Relaxed structures from a DFT study of F on O's site in a stack of orthorhombic Hf0.5Zr0.5O2 between TiN(111) electrodes with 5.6 more O per nm²

They can include metastable forms and reference structures, such as a clean host or a free molecule. Learned potentials proposed many of the starting structures, and made any amorphous part.

A periodic cell (FHf36N60O161Ti80Zr36, net moment 0.1 μB), relaxed in HSE06:
374
Lattice="15.1531 0 0 0 10.5307 0 -0.4786 1.3889 25.1728" pbc="T T T"
Ti 10.664 2.468 0.024
Ti 10.758 7.778 0.035
Ti 12.251 10.441 0.018
Ti 7.675 2.428 0.078
Ti 1.718 2.509 0.082
Ti 3.216 5.076 0.081
Ti 9.208 5.073 0.059
Ti 12.311 5.194 0.066
Ti 7.698 7.709 0.057
Ti 1.695 7.791 0.089
Ti 3.19 10.324 0.061
Ti 9.225 10.353 0.079
N 12.244 3.448 1.047
N 1.67 0.741 1.127
N 4.704 0.77 1.131
N 10.738 0.758 1.144
N 13.758 0.85 1.085
N 6.185 3.419 1.127
N 0.188 3.451 1.097
N 1.662 6.012 1.119
N 10.767 6.001 1.095
N 4.705 6.055 1.147
N 0.13 8.7 1.087
N 6.196 8.686 1.122
N 12.28 8.704 1.095
N 7.741 0.736 1.173
N 9.179 3.348 1.181
N 3.181 3.397 1.204
N 7.746 6.004 1.157
N 13.775 6.085 1.181
N 9.212 8.618 1.157
N 3.158 8.659 1.202
Ti 6.251 1.615 2.332
Ti 0.145 1.672 2.283
Ti 3.173 1.683 2.279
Ti 9.237 1.651 2.304
Ti 12.265 1.723 2.257
Ti 1.691 4.322 2.318
Ti 7.67 4.324 2.317
Ti 10.72 4.302 2.269
Ti 13.818 4.315 2.253
Ti 0.142 6.93 2.31
Ti 6.255 6.893 2.322
Ti 9.251 6.913 2.292
Ti 3.214 6.966 2.295
Ti 12.274 6.981 2.278
Ti 4.663 9.473 2.343
Ti 1.704 9.589 2.333
Ti 7.692 9.592 2.33
Ti 10.742 9.578 2.269
Ti 13.794 9.595 2.253
Ti 4.686 4.212 2.368
N 10.753 2.528 3.533
N 1.663 2.55 3.531
N 13.778 2.564 3.508
N 0.152 5.18 3.53
N 12.267 5.186 3.516
N 1.653 7.813 3.53
N 10.76 7.797 3.528
N 13.781 7.831 3.522
N 0.148 10.447 3.523
N 12.277 10.462 3.51
N 4.699 2.527 3.568
N 7.714 2.513 3.567
N 6.19 5.143 3.57
N 3.181 5.17 3.554
N 9.209 5.157 3.556
N 4.698 7.797 3.575
N 7.716 7.779 3.562
N 3.18 10.435 3.553
N 6.191 10.407 3.566
N 9.214 10.418 3.556
Ti 1.62 0.792 4.792
Ti 4.669 0.785 4.773
Ti 10.747 0.759 4.78
Ti 13.791 0.783 4.768
Ti 0.123 3.423 4.776
Ti 3.177 3.389 4.835
Ti 6.237 3.376 4.843
Ti 9.267 3.408 4.786
Ti 12.283 3.416 4.767
Ti 4.672 6.046 4.764
Ti 7.689 5.989 4.842
Ti 10.745 6.025 4.774
Ti 13.795 6.047 4.785
Ti 1.628 6.055 4.799
Ti 6.221 8.642 4.841
Ti 0.108 8.698 4.783
Ti 3.164 8.654 4.838
Ti 9.251 8.657 4.782
Ti 12.286 8.689 4.773
Ti 7.686 0.723 4.853
N 0.142 1.695 5.944
N 3.159 1.685 5.918
N 12.256 1.707 5.926
N 1.658 4.335 5.939
N 10.761 4.331 5.888
N 13.771 4.322 5.94
N 3.171 6.951 5.923
N 12.261 6.974 5.922
N 1.658 9.604 5.946
N 10.753 9.599 5.882
N 13.763 9.594 5.947
N 6.173 1.608 6.015
N 9.24 1.649 5.96
N 4.685 4.286 5.973
N 7.75 4.256 6.011
N 6.18 6.867 5.999
N 9.243 6.905 5.958
N 0.152 6.964 5.951
N 7.75 9.524 5.999
N 4.684 9.563 5.968
Ti 1.694 2.588 7.004
Ti 10.748 2.624 7
Ti 13.787 2.583 7.031
Ti 0.141 5.203 7.049
Ti 3.163 5.244 7.013
Ti 12.217 5.214 6.97
Ti 1.7 7.849 7.013
Ti 7.714 7.769 7.05
Ti 13.792 7.844 7.034
Ti 10.753 7.897 6.982
Ti 0.14 10.479 7.037
Ti 3.179 10.515 7.021
Ti 12.217 10.485 6.993
Ti 4.658 2.517 7.105
Ti 7.716 2.485 7.063
Ti 6.175 5.087 7.095
Ti 9.276 5.157 7.081
Ti 4.676 7.801 7.089
Ti 6.186 10.341 7.107
Ti 9.273 10.422 7.08
O 10.744 0.868 8.249
O 10.792 6.16 8.216
O 1.614 0.881 8.31
O 3.17 3.497 8.267
O 12.305 3.527 8.299
O 1.632 6.13 8.318
O 3.165 8.77 8.269
O 12.286 8.762 8.313
O 9.336 8.545 8.444
O 4.55 0.637 8.534
O 7.515 0.615 8.523
O 13.976 0.767 8.524
O 6.378 3.228 8.535
O 9.346 3.27 8.5
O -0.054 3.399 8.52
O 4.536 5.895 8.515
O 7.44 5.856 8.52
O 13.995 6.038 8.544
O 6.334 8.5 8.482
O -0.06 8.671 8.539
Hf 0.465 1.762 9.775
Hf 8.025 4.168 9.844
Hf 13.423 4.407 9.803
Hf 5.869 6.807 9.839
Hf 0.484 7.016 9.781
Hf 8.062 9.465 9.843
Hf 13.466 9.646 9.772
Hf 5.883 1.529 9.883
Hf 10.615 1.919 9.999
Hf 3.305 4.559 10.017
Hf 10.652 7.167 9.966
Hf 3.317 9.818 10.026
O 9.305 5.75 10.477
O 12.076 11.036 10.634
O 1.839 3.154 10.658
O 12.082 5.798 10.681
O 1.863 8.416 10.662
O 4.61 3.124 10.778
O 12.003 3.209 10.844
O 7.226 7.863 10.85
O 4.629 8.388 10.789
O 9.304 11.028 10.755
O 1.915 0.605 10.863
O 1.922 5.873 10.872
O 12.06 8.472 10.873
O 7.166 2.621 10.974
O 6.821 5.315 11.048
O 6.728 10.485 10.96
O 14.495 3.166 11.128
O 14.537 8.42 11.145
O 9.488 8.572 11.12
O 14.578 11.047 11.125
O 9.453 3.239 11.206
O 14.59 5.799 11.153
O 4.477 5.895 11.217
O 4.453 0.65 11.251
Zr 13.035 1.888 12.138
Zr 3.078 2.099 12.088
Zr 3.11 7.365 12.097
Zr 10.844 9.961 12.057
Zr 0.919 4.535 12.182
Zr 10.75 4.662 12.169
Zr 8.37 6.792 12.182
Zr 13.106 7.168 12.167
Zr 0.916 9.803 12.175
Zr 8.428 1.666 12.393
Zr 5.497 4.298 12.417
O 10.445 6.695 12.386
Zr 5.467 9.606 12.451
O 1.667 3.05 13.442
O 11.848 3.151 13.397
O 12.407 5.648 13.386
O 2.135 5.833 13.435
O 1.673 8.316 13.44
O 6.908 8.39 13.446
O 11.88 8.453 13.414
O 12.292 10.93 13.403
O 2.106 11.097 13.438
O 6.87 3.119 13.489
O 7.176 5.751 13.538
O 7.021 11.03 13.479
O 4.328 2.657 13.673
O 4.359 7.923 13.685
O 9.594 10.432 13.661
O 14.205 2.421 13.86
O -0.185 5.052 13.916
O 14.225 7.693 13.87
O -0.233 10.333 13.879
O 4.741 5.233 14.048
O 9.203 2.512 14.059
O 4.689 10.509 14.101
O 9.906 5.045 14.164
F 9.139 7.754 14.174
Hf 10.913 1.57 14.602
Hf 10.987 6.771 14.606
Hf 0.716 1.547 14.711
Hf 3.05 4.232 14.652
Hf 13.257 4.16 14.654
Hf 0.742 6.812 14.712
Hf 5.88 6.876 14.74
Hf 3.026 9.491 14.671
Hf 13.239 9.453 14.682
Hf 5.814 1.648 14.761
Hf 8.146 4.22 14.768
Hf 8.037 9.568 14.756
O 11.869 2.94 15.898
O 12.24 5.598 15.881
O 11.885 8.208 15.91
O 12.179 10.838 15.919
O 1.776 2.936 15.958
O 6.821 2.971 16.036
O 2.097 5.564 15.973
O 7.146 5.61 16.027
O 1.783 8.19 15.97
O 6.819 8.254 16.007
O 2.067 10.828 15.982
O 7.097 10.881 16.006
O 9.799 1.051 16.358
O 4.162 3.689 16.375
O 14.252 3.664 16.433
O 9.869 6.391 16.435
O 14.273 8.942 16.427
O 4.137 8.962 16.406
O 9.172 9.005 16.427
O -0.312 1.026 16.453
O 4.758 1.111 16.52
O 9.151 3.705 16.548
O -0.277 6.305 16.455
O 4.78 6.376 16.478
Zr 13.197 1.935 17.219
Zr 10.828 4.61 17.165
Zr 13.223 7.217 17.204
Zr 10.813 9.846 17.218
Zr 8.216 1.946 17.29
Zr 3.114 1.972 17.294
Zr 0.72 4.573 17.262
Zr 5.759 4.592 17.29
Zr 3.139 7.218 17.283
Zr 8.229 7.216 17.28
Zr 0.717 9.842 17.302
Zr 5.724 9.855 17.297
O 12.194 5.868 18.431
O 11.826 3.234 18.456
O 11.853 8.496 18.465
O 12.177 11.138 18.518
O 1.76 3.283 18.568
O 6.811 3.293 18.602
O 2.079 5.904 18.566
O 7.137 5.921 18.555
O 1.777 8.543 18.585
O 6.803 8.552 18.586
O 2.066 11.186 18.579
O 7.123 11.173 18.551
O 14.246 2.555 18.928
O 9.789 5.203 18.894
O 14.256 7.866 18.93
O 9.776 10.471 18.936
O 4.15 2.621 19.011
O 9.184 2.554 19.022
O -0.32 5.212 18.966
O 4.705 5.232 18.977
O 4.168 7.883 18.998
O 9.207 7.859 18.977
O -0.311 10.469 19.024
O 4.71 10.497 19.001
Hf 13.147 4.289 19.708
Hf 10.884 6.91 19.735
Hf 0.693 1.688 19.821
Hf 5.811 1.698 19.791
Hf 10.849 1.672 19.779
Hf 3.082 4.321 19.85
Hf 8.211 4.319 19.826
Hf 0.69 6.936 19.782
Hf 5.814 6.947 19.79
Hf 13.158 9.536 19.768
Hf 8.164 9.566 19.824
Hf 3.118 9.572 19.852
O 12.14 5.609 20.947
O 11.854 2.991 21.036
O 11.809 8.277 21.023
O 7.078 5.595 21.1
O 7.084 10.875 21.102
O 12.184 10.948 21.133
O 1.72 2.994 21.154
O 6.779 2.993 21.198
O 2.047 5.656 21.175
O 6.804 8.231 21.196
O 1.684 8.276 21.193
O 2.103 10.895 21.177
O 14.222 3.653 21.346
O 9.68 6.261 21.305
O 4.698 6.3 21.404
O -0.379 6.369 21.409
O 14.159 8.989 21.434
O 9.713 11.528 21.395
O 4.719 11.582 21.424
O 9.233 3.634 21.476
O 4.125 3.664 21.548
O 9.205 8.901 21.49
O -0.318 11.568 21.527
O 4.13 8.895 21.556
Zr 10.805 9.845 22.229
Zr 8.193 1.943 22.257
Zr 3.139 1.968 22.265
Zr 13.276 2.095 22.339
Zr 10.83 4.713 22.327
Zr 3.132 7.149 22.311
Zr 8.199 7.126 22.291
Zr 0.591 9.823 22.275
Zr 5.676 4.723 22.424
Zr 0.426 4.751 22.388
Zr 5.666 9.977 22.43
Zr 13.243 7.297 22.544
O 11.689 6.312 23.342
O 14.062 5.531 23.616
O 11.856 3.228 23.72
O 6.997 5.869 23.745
O 11.9 8.863 23.66
O -0.287 3.068 23.832
O 9.57 5.293 23.829
O 4.221 5.716 23.842
O -0.229 8.411 23.815
O 4.223 10.958 23.849
O 7.132 11.048 23.78
O 5.73 3.215 23.897
O 1.464 5.669 23.924
O 5.72 8.494 23.914
O 1.235 10.883 23.934
O 13.334 11.226 23.893
O 8.652 2.831 24.018
O 2.742 2.949 24.005
O 2.731 8.248 23.995
O 8.707 8.161 23.991
O 10.216 10.892 23.973
Ti 13.377 4.01 25.077
Ti -0.388 6.644 25.12
Ti 5.701 6.658 25.144
Ti 13.301 9.148 25.091
Ti -0.324 11.878 25.14
Ti 5.729 11.908 25.138
Ti 4.183 4 25.168
Ti 4.16 9.272 25.168
